Relaxed structures from a DFT study of a free-standing (0001) film of 7 cation layers cut from α (corundum, R-3c) Al2O3; indexed on a 4.8 × 4.8 × 13.0 Å cell, 2×2 cell, bare

They can include metastable forms, forms that only their symmetry keeps from distorting, and reference structures, such as a clean host or a free molecule. Many lattices were held, and may come from another functional. Learned potentials proposed many of the starting structures, and made any amorphous part.

A film (14 Al and 21 O atoms), relaxed in r2SCAN+rVV10:
35
Lattice="4.7496 0 0 2.3748 4.1133 0 0 0 27.3" pbc="T T F"
Al 4.747 0.001 7.023
O 1.678 0.041 7.167
O 3.872 1.437 7.167
O 1.567 2.639 7.167
Al 4.747 2.743 8.043
Al 2.372 1.372 8.307
O 5.484 1.463 9.313
O 3.27 2.746 9.312
O 5.488 4.022 9.312
Al 4.747 0.001 10.194
Al 4.747 2.744 10.637
O 4.024 1.265 11.491
O 6.389 2.857 11.491
O 3.829 4.109 11.491
Al 2.373 1.373 12.323
Al 4.747 0.002 12.818
O 3.099 0.114 13.65
O 0.919 1.373 13.65
O 3.099 2.631 13.65
Al 4.747 2.744 14.482
Al 2.373 1.373 14.976
O 4.024 1.48 15.809
O 6.204 2.749 15.809
O 4.015 4.002 15.809
Al 4.748 0.002 16.662
Al 4.748 2.744 17.105
O 5.484 1.282 17.987
O 3.114 2.836 17.987
O 5.645 4.113 17.987
Al 2.373 1.373 18.993
Al 4.748 0.002 19.257
O 1.567 0.106 20.133
O 3.873 1.308 20.133
O 1.679 2.704 20.133
Al 4.748 2.744 20.277

A film (56 Al and 84 O atoms), relaxed in r2SCAN+rVV10:
140
Lattice="9.4992 0 0 4.7496 8.2266 0 0 0 27.3" pbc="T T F"
Al 0 0 7.022
Al 4.75 0 7.022
Al 2.375 4.114 7.022
Al 7.124 4.114 7.022
O 1.681 0.04 7.166
O 6.43 0.04 7.166
O 3.875 1.436 7.166
O 8.624 1.436 7.166
O 1.569 2.638 7.166
O 6.319 2.638 7.166
O 4.055 4.153 7.166
O 8.805 4.153 7.166
O 6.249 5.549 7.166
O 10.999 5.549 7.166
O 3.944 6.751 7.166
O 8.693 6.751 7.166
Al 4.75 2.742 8.042
Al 9.499 2.742 8.042
Al 7.124 6.856 8.042
Al 11.874 6.856 8.042
Al 2.375 1.371 8.306
Al 7.124 1.371 8.306
Al 4.75 5.485 8.306
Al 9.499 5.485 8.306
O 5.487 1.461 9.312
O 10.236 1.461 9.312
O 3.272 2.744 9.312
O 8.022 2.744 9.312
O 5.49 4.021 9.312
O 10.24 4.021 9.312
O 7.861 5.575 9.312
O 12.611 5.575 9.312
O 5.647 6.857 9.312
O 10.397 6.857 9.312
O 7.865 8.134 9.312
O 12.615 8.134 9.312
Al 0 -0.001 10.193
Al 4.75 0 10.193
Al 2.375 4.113 10.193
Al 7.124 4.113 10.193
Al 4.75 2.742 10.637
Al 9.499 2.741 10.637
Al 7.124 6.855 10.637
Al 11.874 6.855 10.637
O 4.026 1.263 11.49
O 8.776 1.263 11.49
O 6.392 2.854 11.49
O 11.141 2.854 11.49
O 3.831 4.107 11.49
O 8.58 4.107 11.49
O 6.401 5.376 11.49
O 11.151 5.376 11.49
O 8.766 6.968 11.49
O 13.516 6.968 11.49
O 6.206 8.22 11.49
O 10.955 8.22 11.49
Al 2.375 1.37 12.323
Al 7.124 1.37 12.323
Al 4.75 5.483 12.323
Al 9.499 5.483 12.323
Al 2.375 4.112 12.818
Al 7.125 4.112 12.818
Al 4.75 8.226 12.818
Al 9.499 8.226 12.818
O 3.102 0.111 13.65
O 7.851 0.111 13.65
O 0.922 1.37 13.65
O 5.671 1.37 13.65
O 3.102 2.629 13.65
O 7.851 2.629 13.65
O 5.476 4.225 13.65
O 10.226 4.225 13.65
O 3.296 5.483 13.65
O 8.046 5.483 13.65
O 5.476 6.742 13.65
O 10.226 6.742 13.65
Al 4.75 2.741 14.482
Al 9.499 2.741 14.482
Al 7.125 6.854 14.482
Al 11.874 6.854 14.482
Al 2.375 1.37 14.977
Al 7.125 1.37 14.977
Al 4.75 5.483 14.977
Al 9.499 5.483 14.977
O 4.027 1.477 15.809
O 8.776 1.477 15.809
O 6.206 2.747 15.809
O 10.955 2.747 15.809
O 4.017 3.999 15.809
O 8.767 3.999 15.809
O 6.401 5.591 15.809
O 11.151 5.591 15.809
O 8.581 6.86 15.809
O 13.33 6.86 15.809
O 6.392 8.113 15.809
O 11.141 8.113 15.809
Al 2.375 4.112 16.662
Al 7.125 4.112 16.662
Al 4.75 8.226 16.662
Al 9.499 8.226 16.662
Al 4.75 2.741 17.106
Al 9.499 2.741 17.106
Al 7.125 6.854 17.106
Al 11.874 6.854 17.106
O 5.487 1.28 17.987
O 10.236 1.28 17.987
O 3.116 2.834 17.987
O 7.865 2.834 17.987
O 5.647 4.11 17.987
O 10.397 4.11 17.987
O 7.862 5.393 17.987
O 12.611 5.393 17.987
O 5.49 6.947 17.987
O 10.24 6.947 17.987
O 8.022 8.224 17.987
O 12.771 8.224 17.987
Al 2.375 1.37 18.993
Al 7.125 1.37 18.993
Al 4.75 5.484 18.993
Al 9.499 5.484 18.993
Al 2.375 4.112 19.257
Al 7.125 4.112 19.257
Al 4.75 8.226 19.257
Al 9.499 8.226 19.257
O 1.569 0.103 20.133
O 6.319 0.103 20.133
O 3.875 1.306 20.133
O 8.624 1.306 20.133
O 1.681 2.701 20.133
O 6.43 2.701 20.133
O 3.944 4.217 20.133
O 8.694 4.217 20.133
O 6.25 5.419 20.133
O 10.999 5.419 20.133
O 4.055 6.815 20.133
O 8.805 6.815 20.133
Al 4.75 2.741 20.278
Al 9.499 2.741 20.278
Al 7.124 6.855 20.278
Al 11.874 6.855 20.278
